Relaxed surfaces of Ca2Fe2O5 (Pnma)

Miller indices refer to the conventional cell with roughly a = 5.4 Å, b = 14.8 Å, c = 5.6 Å. A slab's termination, or an adsorbate's site, needn't be the most stable one. Unless it was free, the lattice is the bulk crystal's, which may come from another functional.

A (012) slab (32 Ca, 32 Fe and 80 O atoms), relaxed in r2SCAN+U:
144
Lattice="5.4488 0 0 0 29.9069 0 0 0 27.2473" pbc="T T F"
O 1.709 13.854 7.849
O 0.104 16.095 7.843
O 1.167 29.42 7.843
Ca 2.593 15.85 8.173
Fe 5.052 17.723 8.539
Ca 5.265 1.138 8.638
O 3.206 18.038 8.6
O 2.93 1.225 8.745
Fe 0.211 14.415 8.774
O 2.613 27.399 8.837
O 2.211 10.609 8.896
Fe 2.607 29.365 8.904
Ca 0.247 27.779 9.049
Fe 0.449 10.679 9.178
Ca 2.931 12.687 9.241
O 1.791 7.115 9.283
O 0.891 21.906 9.259
O 5.25 12.36 9.502
O 2.914 24.058 9.498
O 3.949 14.766 9.84
Fe 3.026 25.868 9.821
Ca 5.301 23.699 9.931
O 4.243 29.298 9.903
Ca 2.951 8.883 10.044
O 5.303 9.184 10.088
O 0.541 18.437 10.054
O 5.224 5.197 10.231
Fe 2.439 18.507 10.218
Fe 2.425 22.249 10.21
O 4.92 25.969 10.196
Fe 0.279 7.123 10.331
O 1.198 15.041 10.309
O 1.486 29.361 10.516
Ca 2.854 5.702 10.563
Ca 5.224 20.498 10.579
O 0.158 1.971 10.671
O 2.853 20.298 10.744
Ca 2.51 1.561 11.055
Fe 5.13 3.691 11.265
Ca 5.307 16.605 11.331
Fe 2.765 14.96 11.423
O 2.944 17.13 11.436
O 4.061 7.342 11.538
O 2.523 12.818 11.528
O 4.118 22.527 11.454
O 2.152 26.166 11.52
Fe 5.411 0.042 11.598
O 3.235 3.656 11.601
Ca 0.142 13.36 11.651
O 1.436 22.844 11.768
Fe 0.281 26.256 11.91
O 1.289 7.106 11.96
Ca 2.886 28.323 12.024
O 2.502 9.678 12.199
O 5.235 27.984 12.373
Ca 0.117 9.212 12.539
O 3.845 0.499 12.636
Fe 2.989 11.42 12.637
O 4.243 14.963 12.744
Ca 2.895 24.304 12.736
O 4.897 11.449 12.906
O 0.2 20.586 12.859
O 1.139 0.612 13.027
O 0.544 3.964 12.957
Fe 2.77 7.789 13.028
O 1.531 15.005 13.044
Ca 2.596 21.063 12.961
Fe 5.399 22.604 12.981
O 5.199 24.835 12.962
Fe 2.433 4.046 13.291
Ca 5.322 6.173 13.548
O 0.246 17.489 13.468
Ca 2.598 17.046 13.699
O 2.97 5.731 13.779
Fe 5.158 19.173 13.956
O 4.254 8.215 14.204
Fe 0.045 15.431 14.218
O 3.863 22.607 14.22
Fe 2.674 0.615 14.267
Ca 5.319 2.157 14.285
O 2.173 11.771 14.341
O 3.269 19.256 14.29
O 2.474 28.293 14.286
O 2.923 2.634 14.387
O 1.518 8.256 14.502
Ca 0.17 28.823 14.512
Fe 0.265 11.8 14.61
O 1.12 22.721 14.613
Ca 2.842 14.008 14.707
O 2.51 25.142 14.875
O 5.226 13.541 15.048
Ca 0.162 24.804 15.223
O 4.013 16.112 15.287
Fe 3.005 26.871 15.338
O 4.16 0.376 15.481
Ca 2.866 9.86 15.595
O 0.51 19.563 15.646
Fe 2.687 23.178 15.649
O 5.247 10.402 15.719
O 1.337 15.877 15.708
O 4.876 26.96 15.729
O 1.393 0.692 15.794
O 0.219 6.09 15.811
Fe 0.04 8.261 15.824
Ca 2.582 6.615 15.915
Fe 2.406 19.529 15.982
Ca 5.234 21.658 16.194
O 0.128 2.922 16.503
O 2.882 21.248 16.577
Ca 2.499 2.722 16.668
Ca 0.13 17.517 16.682
O 4.211 23.765 16.732
O 3.923 8.179 16.939
Fe 3.003 16.097 16.916
Fe 5.149 0.971 17.037
Fe 5.162 4.713 17.028
O 2.499 18.022 17.015
O 2.195 27.158 17.052
O 3.265 4.784 17.193
O 2.579 14.036 17.16
Ca 0.226 14.337 17.203
O 1.519 23.828 17.346
Ca 2.576 29.428 17.316
O 1.224 8.454 17.406
Fe 0.301 27.259 17.426
O 2.525 10.86 17.745
O 0.188 29.069 17.748
O 3.615 1.314 17.988
Ca 0.206 10.533 18.006
O 4.515 16.105 17.964
Fe 3.174 12.54 18.069
Ca 2.971 25.348 18.198
Fe 5.332 23.761 18.344
O 4.936 12.611 18.351
O 5.338 25.727 18.411
Fe 2.936 8.805 18.474
O 0.206 21.995 18.504
O 0.48 5.181 18.647
Ca 2.541 22.081 18.611
Fe 2.326 5.498 18.708
Ca 5.317 7.37 19.073
O 2.826 7.126 19.405
O 4.434 9.366 19.398
O 3.891 23.706 19.405

A (130) slab (24 Ca, 24 Fe and 60 O atoms), relaxed in r2SCAN+U with the first 50 atoms held:
108
Lattice="5.5939 0 0 0 21.977 0 0 0 28.1197" pbc="T T F"
O 3.228 0.525 11.722
Ca 5.474 1.077 11.863
O 4.88 8.939 11.875
O 1.518 2.951 11.965
Fe 0.357 19.741 12.042
Ca 2.677 11.837 12.068
O 4.076 13.765 12.121
Fe 3.154 8.315 12.436
O 1.279 14.291 12.356
Ca 5.474 16.219 12.409
O 4.315 3.128 12.513
Ca 2.677 5.002 12.615
O 2.083 19.118 12.602
O 0.431 5.554 12.755
O 3.228 16.301 12.973
Fe 2.797 2.026 13.149
Fe 0 13.015 13.149
O 2.366 9.729 13.326
O 5.163 20.476 13.543
O 3.511 6.912 13.696
Ca 2.917 21.028 13.684
O 1.279 0.924 13.786
Ca 0.12 9.811 13.889
O 4.315 11.739 13.942
Fe 2.44 17.715 13.863
O 1.518 12.265 14.177
Ca 2.917 14.193 14.23
O 4.076 1.102 14.334
Fe 5.237 6.289 14.257
Ca 0.12 2.976 14.436
O 0.714 17.091 14.423
O 2.366 3.528 14.576
O 5.163 14.274 14.794
Fe 0 0 14.97
Fe 2.797 10.989 14.97
O 0.431 7.703 15.147
O 3.228 18.449 15.364
O 4.88 4.886 15.517
Ca 5.474 19.001 15.505
O 1.518 20.875 15.607
Ca 2.677 7.784 15.71
Fe 0.357 15.688 15.684
O 4.076 9.712 15.763
O 1.279 10.238 15.998
Fe 3.154 4.262 16.078
Ca 5.474 12.166 16.051
O 2.083 15.065 16.244
O 4.315 21.053 16.155
Ca 2.677 0.95 16.257
O 0.431 1.501 16.398
O 5.131 0.325 7.731
O 5.486 18.134 8.372
Fe 0.312 1.627 8.562
Ca 5.198 20.32 8.641
O 3.81 7.37 8.76
O 2.032 1.257 9.133
Ca 2.785 9.292 9.153
O 0.611 9.389 9.359
O 3.186 20.224 9.55
Fe 5.573 17.02 9.705
Fe 2.854 6.218 9.764
O 5.165 2.629 9.933
O 1.392 5.074 10.04
O 3.753 11.264 10.064
Ca 2.945 3.009 10.172
Ca 5.061 13.385 10.217
O 4.331 15.623 10.242
Fe 2.416 21.738 10.205
Ca 0.036 7.189 10.327
O 1.578 16.411 10.522
Fe 5.324 10.333 10.626
Ca 2.945 18.33 10.55
O 4.119 5.241 10.721
O 0.653 21.089 10.75
O 2.273 7.641 10.977
Fe 0.047 4.113 11.247
O 5.124 18.221 11.269
Fe 2.759 15.251 11.438
O 0.499 11.807 11.517
O 3.296 12.196 16.603
Fe 5.556 8.753 16.682
O 2.327 5.783 16.85
Fe 2.844 19.89 16.873
O 5.069 16.363 17.142
O 3.45 2.915 17.37
O 1.322 18.762 17.399
Fe 2.527 13.67 17.494
Ca 0.148 5.674 17.57
O 4.375 7.593 17.597
Ca 2.833 16.815 17.792
Fe 5.212 2.265 17.914
O 1.535 8.381 17.877
Ca 2.265 10.618 17.903
Ca 0.148 20.995 17.948
O 0.956 12.739 18.056
O 4.189 18.93 18.079
O 2.368 21.375 18.187
Fe 2.776 6.984 18.414
Fe 0.057 17.785 18.355
O 0.389 3.78 18.569
O 3.408 14.614 18.761
O 4.829 0.769 18.986
Ca 5.581 14.712 18.966
O 1.013 16.634 19.359
Ca 2.401 3.683 19.478
Fe 3.109 0.4 19.558
O 2.689 5.87 19.747
O 2.333 1.701 20.388

A (051) slab (32 Ca, 32 Fe and 80 O atoms), relaxed in r2SCAN+U:
144
Lattice="5.4488 0 0 0 31.5925 0 0 0 25.424" pbc="T T F"
Ca 5.032 0.184 7.846
Ca 3.031 16.189 7.909
O 3.575 4.437 7.962
O 2.896 0.402 8.207
Fe 5.226 3.76 8.157
O 5.201 16.288 8.232
O 4.942 13.231 8.473
O 3.226 28.962 8.509
O 5.258 9.611 8.577
Fe 3.124 12.917 8.623
O 4.339 20.362 8.587
O 1.35 20.483 8.644
Ca 2.956 9.161 8.721
O 2.854 25.219 8.722
Fe 5.044 28.637 8.696
Ca 2.446 2.561 8.791
Ca 5.366 24.889 8.815
O 0.088 2.012 8.937
O 1.22 4.594 8.869
Ca 0.259 18.488 8.868
Fe 2.709 5.832 9.035
O 2.17 14.502 9.055
Fe 0.061 21.563 9.067
O 0.519 30.258 9.099
Fe 0.266 14.776 9.203
O 2.436 17.733 9.2
Fe 2.428 30.488 9.25
O 2.524 11.313 9.329
O 4.136 7.134 9.351
O 1.547 7.345 9.395
O 4.195 22.983 9.386
O 1.259 23.091 9.405
O 0.236 27.052 9.366
Ca 0.176 11.477 9.835
Ca 2.558 27.19 9.916
Fe 0.032 8.443 9.967
Fe 2.772 24.128 10.107
Ca 2.868 21.122 10.152
Ca 5.376 5.534 10.499
Fe 5.126 2.036 10.839
O 3.239 2.297 10.921
O 2.988 5.326 10.949
Fe 3.043 17.846 10.912
O 3.965 9.439 10.969
O 4.198 25.168 10.984
O 1.249 9.634 11.077
O 5.313 14.666 11.058
O 4.933 18.166 11.072
O 5.315 21.143 11.054
O 1.506 25.329 11.08
O 2.868 30.457 11.072
Fe 2.719 10.879 11.313
Ca 2.869 14.229 11.344
Fe 0.014 26.625 11.422
Ca 5.317 29.997 11.419
Ca 2.61 7.639 11.515
Ca 0.166 23.339 11.532
O 0.53 3.535 11.648
O 2.209 19.37 11.688
O 2.644 22.932 11.665
Fe 2.427 3.787 11.804
O 4.181 12.1 11.788
O 3.986 27.888 11.783
O 0.153 0.632 11.894
O 0.228 7.219 11.881
O 1.489 12.313 11.862
O 1.256 28.09 11.874
O 2.621 16.406 12.029
Fe 0.344 19.632 11.95
Ca 0.162 16.447 12.508
Ca 2.564 0.627 12.559
Fe 0.004 13.344 12.697
Fe 2.728 29.092 12.729
Ca 5.29 10.217 12.867
Ca 2.887 25.989 12.916
O 5.347 26.029 13.395
O 2.953 3.626 13.54
O 2.877 10.212 13.528
Fe 3.069 22.803 13.474
Fe 5.152 7.057 13.619
O 3.979 14.345 13.551
O 1.26 14.548 13.643
O 4.215 30.122 13.564
O 1.456 30.336 13.638
O 4.934 23.065 13.737
O 3.255 7.308 13.774
O 5.368 19.503 13.76
Ca 5.333 3.204 13.909
Ca 2.889 19.097 13.893
Ca 2.591 12.438 14.008
Fe 2.738 15.811 14.003
Ca 0.146 28.206 14.082
Fe 5.443 31.558 14.113
O 3.973 1.21 14.347
O 4.229 17.106 14.344
O 0.144 11.979 14.353
O 1.472 17.267 14.44
O 2.591 21.293 14.37
O 2.209 24.27 14.352
O 2.591 27.771 14.367
O 1.24 1.406 14.455
O 0.265 5.517 14.473
O 0.515 8.546 14.502
Fe 0.32 24.59 14.513
Fe 2.403 8.807 14.584
Ca 2.652 5.31 14.925
Fe 0.047 18.307 15.318
Ca 0.144 21.313 15.272
Fe 2.757 2.4 15.46
Ca 5.281 15.246 15.509
Ca 2.901 30.96 15.592
O 4.272 3.499 16.029
O 3.984 19.344 16.019
O 1.471 19.452 16.038
O 1.412 3.711 16.074
O 2.96 15.384 16.059
O 5.249 31.125 16.097
Fe 5.153 11.949 16.176
O 5.16 24.704 16.224
Fe 2.991 27.661 16.223
O 3.244 12.178 16.326
Fe 5.435 5.012 16.388
Fe 2.786 20.874 16.357
O 4.895 27.935 16.371
O 2.813 8.831 16.485
O 3.946 6.25 16.553
Ca 5.172 8.282 16.633
Ca 2.641 17.546 16.611
Ca 2.984 23.949 16.556
Ca 0.233 1.683 16.707
Fe 2.32 13.798 16.731
O 0.129 17.217 16.704
O 2.532 1.231 16.849
O 4.075 21.953 16.78
O 1.615 22.074 16.837
Fe 0.4 29.52 16.803
O 0.501 13.475 16.916
O 2.218 29.206 16.953
O 0.173 10.442 17.217
O 2.476 26.148 17.191
Fe 2.503 7.082 17.267
O 0.852 6.406 17.46
Ca 0.307 26.248 17.515
Ca 2.309 10.658 17.578

A (051) slab (32 Ca, 32 Fe and 80 O atoms, net moment 0.9 μB), relaxed in r2SCAN+U:
144
Lattice="5.4488 0 0 0 31.5925 0 0 0 25.424" pbc="T T F"
Ca 4.991 0.141 7.823
Ca 3.053 16.187 7.929
O 3.527 4.419 7.973
Fe 5.166 3.697 8.101
O 2.862 0.398 8.184
O 5.227 16.269 8.243
O 4.989 13.198 8.507
O 3.222 28.97 8.495
O 4.359 20.344 8.601
O 1.369 20.477 8.645
O 1.129 4.631 8.745
O 5.322 9.537 8.717
Fe 3.166 12.907 8.664
O 2.862 25.215 8.721
Fe 5.035 28.622 8.688
Ca 2.385 2.537 8.767
Ca 2.866 9.142 8.806
Ca 5.382 24.873 8.814
O 0.063 1.979 8.902
Ca 0.284 18.488 8.885
Fe 2.629 5.812 8.985
O 2.201 14.489 9.074
Fe 0.076 21.557 9.072
O 0.501 30.247 9.093
Fe 0.296 14.769 9.221
O 2.457 17.721 9.221
Fe 2.407 30.484 9.241
O 3.991 7.137 9.328
O 1.405 7.387 9.437
O 2.558 11.304 9.381
O 4.223 22.962 9.374
O 1.292 23.086 9.413
O 0.236 27.042 9.356
Ca 0.231 11.511 9.917
Ca 2.552 27.186 9.912
Fe 5.433 8.444 10.094
Fe 2.785 24.125 10.108
Ca 2.883 21.127 10.151
Ca 5.287 5.508 10.403
Fe 5.08 2.011 10.806
O 3.194 2.278 10.882
O 2.898 5.3 10.883
Fe 3.07 17.852 10.931
O 4.012 9.352 10.971
O 4.2 25.152 10.978
O 1.297 9.616 11.143
O 5.34 14.671 11.075
O 4.96 18.165 11.088
O 5.341 21.14 11.061
O 1.504 25.338 11.088
O 2.857 30.461 11.057
Fe 2.751 10.895 11.387
Ca 2.899 14.25 11.376
Fe 0.014 26.618 11.418
Ca 5.298 29.987 11.412
Ca 2.587 7.579 11.5
Ca 0.182 23.336 11.534
O 0.473 3.535 11.581
O 2.235 19.374 11.702
O 2.661 22.932 11.67
Fe 2.369 3.762 11.762
O 0.136 7.218 11.785
O 4.252 12.083 11.801
O 3.972 27.881 11.773
O 0.124 0.633 11.882
O 1.532 12.342 11.901
O 1.241 28.098 11.869
O 2.639 16.414 12.049
Fe 0.371 19.637 11.964
Ca 0.199 16.466 12.533
Ca 2.547 0.619 12.555
Fe 0.03 13.369 12.721
Fe 2.718 29.089 12.727
Ca 5.332 10.258 12.913
Ca 2.888 25.986 12.912
O 5.338 26.029 13.393
O 2.934 3.645 13.478
O 2.915 10.238 13.511
Fe 3.084 22.807 13.48
O 4.205 30.107 13.548
Fe 5.137 7.065 13.571
O 3.99 14.331 13.566
O 1.452 30.336 13.628
O 3.249 7.312 13.742
O 1.276 14.561 13.672
O 4.948 23.065 13.741
O 5.397 19.506 13.774
Ca 5.296 3.198 13.866
Ca 2.919 19.106 13.911
Fe 2.767 15.83 14.03
Ca 2.599 12.477 14.059
Ca 0.136 28.205 14.069
Fe 5.427 31.559 14.101
O 3.949 1.217 14.337
O 1.217 1.434 14.434
O 0.26 5.529 14.405
O 0.185 11.984 14.397
O 4.258 17.097 14.351
O 2.612 21.299 14.383
O 2.217 24.275 14.354
O 2.578 27.765 14.367
O 0.53 8.537 14.45
O 1.5 17.284 14.471
Fe 0.327 24.594 14.511
Fe 2.418 8.82 14.551
Ca 2.653 5.289 14.907
Fe 0.074 18.319 15.34
Ca 0.159 21.319 15.291
Fe 2.729 2.385 15.44
Ca 5.308 15.263 15.535
Ca 2.888 30.961 15.584
O 4.238 3.528 15.974
O 1.388 3.727 16.044
O 4.018 19.353 16.029
O 2.985 15.394 16.087
O 1.501 19.475 16.072
O 5.234 31.126 16.085
Fe 5.174 11.964 16.214
O 5.166 24.717 16.222
Fe 2.985 27.663 16.218
Fe 5.43 5.02 16.338
O 2.824 8.854 16.442
O 3.265 12.19 16.364
Fe 2.801 20.882 16.372
O 4.888 27.95 16.369
O 3.955 6.281 16.5
Ca 5.185 8.292 16.602
Ca 2.667 17.567 16.635
Ca 2.994 23.954 16.558
Ca 0.206 1.699 16.673
O 0.151 17.228 16.727
O 2.496 1.224 16.841
Fe 2.344 13.816 16.773
O 4.091 21.964 16.797
O 1.631 22.089 16.847
Fe 0.388 29.533 16.804
O 2.2 29.206 16.947
O 0.526 13.484 16.955
Fe 2.511 7.102 17.221
O 0.189 10.437 17.23
O 2.48 26.156 17.197
O 0.861 6.426 17.409
Ca 0.308 26.257 17.512
Ca 2.327 10.652 17.589

A (102) slab (40 Ca, 40 Fe and 100 O atoms, net moment 2 μB), relaxed in r2SCAN+U with the first 65 atoms held:
180
Lattice="12.2495 0 0 0 14.6895 0 0 0 27.7422" pbc="T T F"
Fe 0 0 11.7
Ca 5.933 1.591 11.663
Ca 5.933 5.753 11.663
Fe 0 7.345 11.7
Ca 6.316 8.936 11.737
Ca 6.316 13.098 11.737
Fe 0.425 11.017 11.884
O 0.342 2.065 12.009
O 0.342 5.28 12.009
O 6.935 3.672 12.087
O 9.984 3.672 12.061
O 1.9 7.608 12.162
O 1.9 14.426 12.162
O 7.816 0.263 12.269
O 7.816 7.082 12.269
O 3.649 2.065 12.487
O 3.649 5.28 12.487
Fe 3.8 11.017 12.492
Ca 9.907 8.936 12.767
Ca 9.907 13.098 12.767
Fe 3.701 0 12.944
Fe 3.701 7.345 12.944
Ca 9.744 1.591 13.121
Ca 9.744 5.753 13.121
Fe 3.602 3.672 13.397
O 3.753 9.41 13.402
O 3.753 12.625 13.402
O 11.835 7.608 13.62
O 11.835 14.426 13.62
O 5.502 0.263 13.727
O 5.502 7.082 13.727
O 0.467 11.017 13.802
O 9.668 11.017 13.828
O 7.06 9.41 13.879
O 7.06 12.625 13.879
Fe 6.977 3.672 14.005
Fe 7.402 0 14.189
Ca 1.086 1.591 14.152
Ca 1.086 5.753 14.152
Fe 7.402 7.345 14.189
Ca 1.469 8.936 14.225
Ca 1.469 13.098 14.225
Fe 7.827 11.017 14.372
O 7.744 2.065 14.498
O 5.136 3.672 14.549
O 7.744 5.28 14.498
O 2.087 3.672 14.576
O 9.302 7.608 14.651
O 9.302 14.426 14.651
O 2.969 0.263 14.758
O 2.969 7.082 14.758
O 11.051 2.065 14.975
O 11.051 5.28 14.975
Fe 11.202 11.017 14.98
Ca 5.06 8.936 15.256
Ca 5.06 13.098 15.256
Fe 11.103 0 15.433
Fe 11.103 7.345 15.433
Ca 4.897 1.591 15.61
Ca 4.897 5.753 15.61
Fe 11.004 3.672 15.885
O 11.155 9.41 15.891
O 11.155 12.625 15.891
O 6.988 7.608 16.108
O 6.988 14.426 16.108
O 0.596 1.907 7.682
O 0.596 5.438 7.682
Fe 0.197 11.017 8.01
Fe 1.197 0.152 8.114
Fe 1.197 7.193 8.114
O 0.725 9.156 8.109
O 0.725 12.878 8.109
Ca 7.346 1.232 8.312
Fe 0.928 3.672 8.311
Ca 7.346 6.113 8.312
O 9.35 0.018 8.634
O 9.35 7.327 8.634
O 2.91 0.242 8.823
O 2.91 7.103 8.823
O 10.535 11.017 8.771
O 7.069 11.017 8.997
Fe 4.463 3.672 9.059
O 4.415 9.389 9.119
O 4.415 12.645 9.119
O 5.273 1.948 9.157
O 5.273 5.397 9.157
Ca 10.794 1.619 9.303
Ca 10.794 5.725 9.303
Fe 4.768 7.518 9.334
Fe 4.768 14.516 9.334
O 2.512 3.672 9.398
Ca 10.917 8.875 9.371
Fe 5.291 11.017 9.4
Ca 10.917 13.159 9.371
O 11.749 3.672 9.639
Fe 8.717 11.017 9.718
O 0.369 0.243 9.813
O 0.369 7.101 9.813
O 6.696 7.591 9.761
O 6.696 14.443 9.761
O 8.49 2.143 9.93
O 8.49 5.201 9.93
Ca 2.323 9.001 10.168
Ca 2.323 13.034 10.168
Fe 8.565 7.467 10.425
Fe 8.565 14.568 10.425
Ca 2.339 1.65 10.636
Ca 2.339 5.695 10.636
O 8.822 9.413 10.763
O 8.822 12.621 10.763
Fe 8.441 3.672 10.923
O 4.432 7.537 11.182
O 4.432 14.498 11.182
O 10.354 0.284 11.263
O 10.354 7.061 11.263
O 2.25 11.017 11.311
O 11.961 9.386 11.391
O 5.34 11.017 11.386
O 11.961 12.649 11.391
Fe 11.821 3.672 11.544
O 0.623 0.261 16.234
O 0.623 7.084 16.234
O 4.887 11.017 16.223
O 7.939 11.017 16.295
O 2.276 9.379 16.426
O 2.276 12.655 16.426
Fe 2.099 3.672 16.484
Fe 2.527 0.055 16.686
Ca 8.417 1.688 16.677
Ca 8.417 5.657 16.677
Fe 2.527 7.29 16.686
Ca 8.819 8.91 16.744
Ca 8.819 13.124 16.744
Fe 3.059 11.017 16.871
O 2.886 2.084 16.972
O 9.499 3.672 17.031
O 2.886 5.26 16.972
O 0.292 3.672 17.126
O 4.459 7.576 17.085
O 4.459 14.458 17.085
O 10.237 0.263 17.157
O 10.237 7.082 17.157
Fe 6.375 11.017 17.425
O 6.094 2.044 17.546
O 6.094 5.3 17.546
Ca 0.331 9.05 17.803
Ca 0.331 12.984 17.803
Fe 6.225 0.085 17.903
Fe 6.225 7.259 17.903
Ca 0.232 1.473 18.184
Ca 0.232 5.872 18.184
O 6.364 9.42 18.331
O 6.364 12.614 18.331
Fe 6.21 3.672 18.59
O 2.138 7.372 18.613
O 11.871 11.017 18.645
O 2.138 14.662 18.613
O 8.132 0.313 18.724
O 8.132 7.032 18.724
O 3.299 11.017 18.713
Ca 3.897 8.879 18.922
Ca 3.897 13.155 18.922
Fe 9.972 0.2 18.994
Ca 3.964 1.625 18.977
Fe 9.586 3.672 19.001
Ca 3.964 5.719 18.977
Fe 9.972 7.144 18.994
Fe 10.191 11.017 19.244
O 10.415 1.999 19.314
O 10.415 5.346 19.314
O 9.333 9.371 19.255
O 9.333 12.664 19.255
O 7.838 3.672 19.385
O 11.579 7.653 19.36
O 11.579 14.382 19.36
O 4.585 3.672 19.495
O 5.419 7.365 19.712
O 5.419 14.669 19.712
Ca 7.339 8.543 20.091
Ca 7.339 13.491 20.091

A (131) slab (32 Ca, 32 Fe and 80 O atoms), relaxed in r2SCAN+U with the first 64 atoms held:
144
Lattice="7.8091 0 0 3.5968 18.7855 0 0 0 28.5846" pbc="T T F"
O 7.902 0.558 11.805
Ca 5.407 10.565 11.795
Ca 9.484 10.461 11.926
O 8.511 17.198 11.918
Fe 7.143 7.762 11.973
Ca 1.605 4.878 12.252
Ca 5.682 4.773 12.384
Fe 3.75 7.451 12.363
O 3.174 14.772 12.383
O 5.75 2.332 12.471
O 7.385 11.62 12.602
O 3.504 9.255 12.679
O 5.63 16.577 12.698
Fe 3.802 2.433 12.766
Fe 7.706 2.433 12.766
O 5.571 7.075 12.835
O 3.816 12.032 12.93
O 7.697 14.397 12.854
Ca 1.922 0.093 13.149
O 1.854 2.534 13.061
O 8.026 8.88 13.149
Fe 7.451 16.201 13.169
Ca 9.596 18.774 13.28
O 2.69 6.453 13.614
Ca 9.526 13.191 13.607
Fe 4.058 15.89 13.559
O 7.511 4.308 13.727
Ca 5.794 13.086 13.738
O 4.021 1.011 14.128
O 4.224 3.933 14.197
O 5.656 10.299 14.259
Fe 3.699 10.609 14.292
Fe 7.604 10.609 14.292
O 9.552 10.919 14.325
O 10.984 17.286 14.387
O 7.59 1.422 14.457
Ca 1.605 8.132 14.847
O 7.697 16.911 14.858
Fe 3.341 5.329 15.025
Ca 5.682 8.028 14.978
O 4.709 14.765 14.97
Ca 5.612 2.445 15.305
Ca 1.88 2.34 15.436
Fe 7.757 5.018 15.415
O 7.182 12.339 15.435
O 5.545 18.684 15.523
O 7.511 6.822 15.731
O 3.583 9.187 15.655
O 9.637 14.144 15.75
Fe 0 0 15.818
Fe 3.905 0 15.818
O 1.769 4.642 15.887
O 3.895 11.964 15.906
O 7.823 9.599 15.982
O 5.861 0.101 16.113
O 4.224 6.447 16.201
Fe 3.649 13.768 16.222
Ca 9.526 16.445 16.201
Ca 5.794 16.341 16.332
Fe 8.065 13.457 16.612
O 6.697 4.02 16.666
Ca 5.724 10.758 16.659
O 3.709 1.875 16.779
Ca 9.801 10.653 16.79
O 3.118 11.68 7.759
O 9.349 15.298 7.991
O 5.458 15.058 8.085
Fe 3.491 15.46 8.341
O 3.77 8.495 8.364
Fe 7.414 15.607 8.407
O 7.602 6.568 8.582
Ca 5.075 12.668 8.659
Ca 9.321 12.918 8.703
Fe 3.186 10.179 8.823
O 3.835 3.324 8.987
Ca 1.897 7.348 9.12
Ca 5.504 7.328 9.106
O 7.195 11.874 9.388
O 7.005 17.136 9.36
O 1.909 4.926 9.596
Fe 7.543 10.051 9.595
O 3.409 14.029 9.573
O 5.752 0.349 9.673
O 9.346 9.578 9.707
O 3.579 16.714 9.723
Fe 7.691 5.195 9.78
Fe 3.735 4.832 9.868
O 5.622 5.02 9.948
O 7.616 14.533 9.928
Ca 5.682 2.537 10.13
Ca 2.009 2.481 10.191
O 3.973 11.24 10.245
Fe 10.977 18.447 10.274
Fe 7.865 18.339 10.463
O 3.603 6.636 10.647
O 6.428 8.852 10.567
Ca 5.464 15.557 10.57
Ca 9.551 15.432 10.801
O 7.801 3.437 10.866
Fe 7.442 13.001 11.145
O 9.425 12.748 11.159
Fe 3.602 12.946 11.244
O 3.353 0.973 11.289
O 7.982 6.293 11.334
O 5.531 13.33 11.274
O 3.612 3.892 11.523
O 3.784 17.295 17.046
O 0.352 1.326 17.263
O 1.812 7.93 17.323
Fe 3.791 8.156 17.322
O 7.25 14.946 17.254
Fe 7.744 8.123 17.409
O 5.826 8.511 17.38
O 7.415 17.828 17.735
Ca 5.605 5.771 17.86
O 3.801 14.583 17.939
O 8.818 12.405 18.016
Fe 7.448 2.877 18.1
Ca 1.946 5.527 18.183
Fe 4.182 2.764 18.319
O 3.492 10.079 18.321
Ca 5.351 18.724 18.396
Ca 9.592 18.733 18.419
O 3.926 4.476 18.496
O 9.59 16.212 18.619
O 7.506 6.808 18.676
Fe 3.664 16.381 18.706
Fe 7.543 16.071 18.796
O 5.828 2.151 18.872
O 0.983 3.68 18.918
O 5.884 11.717 18.857
O 3.963 7.279 19.021
Fe 7.687 11.233 18.993
O 5.497 16.312 18.962
O 8.049 9.437 19.228
Ca 5.54 13.941 19.461
Ca 9.703 13.935 19.482
O 3.563 17.883 19.602
Ca 5.873 8.448 19.727
Fe 4.231 11.158 19.717
Ca 2.419 8.732 19.815
O 7.624 14.714 20.018
O 3.66 12.811 20.24
O 4.318 9.704 20.808
